Relaxed structures: Mg0.125Zn0.875O/Cd0.25Zn0.75O on In0.25Ga0.75N(0001)

Each layer is strained to the substrate's lattice, and an alloy is one quasirandom cell.

Bulk Mg0.125Zn0.875O, strained in its (0001) plane (Mg0.125Zn0.875O), relaxed in r2SCAN+rVV10:
{"group": "Cm", "cell": {"a": 11.335, "b": 6.544, "c": 10.247, "beta": 90.0}, "sites": [["Mg", "2a", 0.1667, 0.5, 0.6287], ["Mg", "2a", 0.3353, 0.5, 0.8795], ["O", "2a", 0.1663, 0, 0.4346], ["O", "2a", 0.1667, 0.5, 0.4362], ["O", "2a", 0.167, 0, 0.9343], ["O", "2a", 0.1683, 0.5, 0.9324], ["O", "2a", 0.3321, 0.5, 0.687], ["O", "2a", 0.3331, 0, 0.1851], ["O", "2a", 0.3331, 0.5, 0.1823], ["O", "2a", 0.3334, 0, 0.6839], ["O", "4b", 0.0833, 0.2511, 0.684], ["O", "4b", 0.0835, 0.2504, 0.1845], ["O", "4b", 0.4164, 0.2508, 0.4341], ["O", "4b", 0.4169, 0.2503, 0.9346], ["Zn", "2a", 0.1657, 0, 0.6288], ["Zn", "2a", 0.166, 0.5, 0.1264], ["Zn", "2a", 0.1667, 0, 0.1281], ["Zn", "2a", 0.3325, 0.5, 0.3763], ["Zn", "2a", 0.3331, 0, 0.3789], ["Zn", "2a", 0.3344, 0, 0.878], ["Zn", "4b", 0.0831, 0.2504, 0.8781], ["Zn", "4b", 0.0834, 0.2508, 0.3782], ["Zn", "4b", 0.4163, 0.2527, 0.6282], ["Zn", "4b", 0.4171, 0.2485, 0.1282]]}

A superlattice of the two layers (6 Cd, 4 Mg, 48 O and 38 Zn atoms), relaxed in r2SCAN:
96
Lattice="6.544 0 0 -3.272 5.6673 0 0 0 31.6988" pbc="T T T"
O 3.255 3.76 0.527
O 1.629 0.913 0.601
O 4.882 0.909 0.58
O -0.016 3.746 0.841
Mg -0.02 1.821 1.198
Zn 3.26 1.872 1.193
Zn -1.69 4.713 1.25
Zn 1.656 4.714 1.248
O -0.011 1.862 3.161
O 3.264 1.879 3.171
O -1.653 4.71 3.216
O 1.637 4.71 3.214
Mg -0.008 3.751 3.736
Zn 1.617 0.938 3.794
Zn 4.909 0.936 3.796
Zn 3.264 3.763 3.81
O -0.003 3.762 5.711
O 1.635 0.942 5.768
O 4.905 0.942 5.77
O 3.269 3.769 5.78
Zn -1.622 4.711 6.349
Zn 1.616 4.71 6.349
Zn -0.002 1.893 6.373
Zn 3.27 1.881 6.376
O 0 1.89 8.348
O 3.272 1.884 8.347
O -1.63 4.719 8.327
O 1.63 4.719 8.326
Zn 1.638 0.937 8.939
Zn 4.906 0.936 8.937
Zn 3.272 3.781 8.923
Zn 0 3.782 8.95
O 4.924 0.95 10.911
O 1.624 0.951 10.914
O 0.003 3.763 10.929
O 3.273 3.782 10.892
Mg 0 1.882 11.521
Zn 3.276 1.888 11.486
Zn -1.637 4.726 11.498
Zn 1.641 4.728 11.502
O 0.003 1.922 13.489
O 3.283 1.915 13.457
O -1.633 4.723 13.473
O 1.647 4.726 13.477
Zn 1.649 0.954 14.044
Zn 4.909 0.951 14.071
Mg 0.007 3.814 14.07
Zn 3.279 3.791 14.101
O 1.771 0.906 16.002
O 4.802 0.907 16.031
O 0.012 3.929 16.016
O 3.281 3.777 16.102
Zn 3.277 1.896 16.748
Zn -1.629 4.75 16.685
Zn 1.649 4.742 16.701
Cd 0.023 1.908 16.761
O -1.708 4.821 18.651
O 1.737 4.798 18.68
O 3.272 1.885 18.772
O 0.032 1.823 18.918
Zn 3.301 3.8 19.305
Zn 4.914 0.953 19.405
Zn 1.656 0.933 19.47
Cd -0.005 3.866 19.587
O 3.447 3.853 21.272
O 5.037 0.994 21.367
O 1.554 0.87 21.473
O -0.064 3.724 21.77
Zn 0.018 1.84 22.226
Cd 3.295 1.918 22.207
Zn -1.651 4.736 22.239
Cd 1.768 4.73 22.3
O -1.687 4.711 24.239
O -0.02 1.857 24.257
O 3.258 1.898 24.393
O 1.639 4.708 24.474
Zn 1.619 0.921 24.903
Zn -0.049 3.761 24.875
Zn 4.894 0.953 24.962
Zn 3.286 3.767 25.015
O 1.728 0.884 26.864
O 4.785 0.907 26.915
O -0.04 3.894 26.864
O 3.262 3.756 26.99
Zn 1.617 4.723 27.514
Zn 3.244 1.875 27.61
Zn -1.663 4.732 27.563
Cd 0.001 1.891 27.674
O -1.775 4.811 29.531
O 1.732 4.801 29.499
O 3.246 1.888 29.621
O -0.018 1.798 29.843
Zn 3.247 3.786 30.224
Zn 1.652 0.933 30.322
Zn 4.85 0.924 30.291
Cd -0.016 3.886 30.365

A superlattice of the two layers (7 Cd, 3 Mg, 48 O and 38 Zn atoms), relaxed in r2SCAN:
96
Lattice="6.544 0 0 -3.272 5.6673 0 0 0 31.6988" pbc="T T T"
O -0.031 1.845 0.584
O -1.681 4.7 0.613
O 3.249 1.874 0.786
O 1.612 4.698 0.824
Mg -0.05 3.732 1.203
Zn 1.58 0.91 1.264
Zn 4.911 0.935 1.317
Zn 3.27 3.775 1.346
O 1.606 0.92 3.239
O -0.036 3.743 3.18
O 4.899 0.93 3.283
O 3.263 3.764 3.302
Zn 3.245 1.861 3.842
Zn 1.589 4.689 3.828
Zn -0.012 1.885 3.863
Zn -1.63 4.702 3.855
O -0.005 1.882 5.832
O 3.26 1.872 5.813
O -1.634 4.706 5.82
O 1.618 4.701 5.803
Zn 1.633 0.926 6.411
Zn 4.894 0.921 6.395
Zn -0.004 3.772 6.442
Zn 3.262 3.766 6.393
O 1.62 0.938 8.378
O 4.913 0.935 8.364
O -0.003 3.754 8.407
O 3.267 3.772 8.363
Zn 3.27 1.873 8.945
Mg -0.009 1.867 8.958
Zn -1.642 4.718 8.968
Zn 1.634 4.721 8.971
O -0.009 1.902 10.911
O 3.275 1.888 10.913
O -1.629 4.712 10.94
O 1.626 4.717 10.943
Zn 1.626 0.949 11.494
Zn 4.912 0.945 11.528
Mg 0 3.773 11.522
Zn 3.269 3.776 11.522
O 1.651 0.96 13.459
O 4.895 0.953 13.497
O 0.004 3.784 13.478
O 3.271 3.766 13.496
Zn -1.634 4.741 14.045
Zn 0.009 1.888 14.061
Zn 3.264 1.886 14.123
Zn 1.636 4.725 14.082
O 0.029 1.791 16.006
O -1.708 4.808 15.997
O 1.725 4.776 16.042
O 3.262 1.884 16.119
Zn 4.934 0.961 16.649
Zn 3.301 3.796 16.637
Zn 1.622 0.941 16.738
Cd -0.018 3.776 16.847
O 5.08 1.048 18.603
O 3.455 3.868 18.588
O 1.544 0.902 18.735
O -0.054 3.749 19.029
Zn 0.031 1.875 19.521
Cd 3.311 1.912 19.453
Zn -1.637 4.767 19.502
Cd 1.764 4.783 19.537
O -0.01 1.882 21.529
O -1.674 4.735 21.494
O 3.282 1.92 21.639
O 1.66 4.733 21.711
Zn 1.641 0.946 22.136
Zn -0.03 3.795 22.114
Zn 4.904 0.966 22.228
Zn 3.297 3.789 22.266
O 1.755 0.901 24.089
O -0.014 3.932 24.087
O 4.803 0.918 24.177
O 3.278 3.774 24.243
Zn 1.63 4.735 24.783
Zn -1.636 4.755 24.789
Cd 0.032 1.928 24.862
Zn 3.257 1.887 24.853
O -1.716 4.818 26.748
O 1.721 4.786 26.766
O 3.254 1.881 26.863
O 0.024 1.826 27.014
Zn 3.29 3.796 27.39
Zn 4.902 0.949 27.465
Zn 1.647 0.93 27.559
Cd -0.018 3.867 27.691
O 5.016 0.997 29.424
O 3.448 3.838 29.354
O 1.551 0.863 29.549
O -0.07 3.726 29.871
Zn 0.005 1.827 30.271
Cd 3.286 1.908 30.301
Zn -1.667 4.738 30.326
Cd 1.771 4.738 30.355
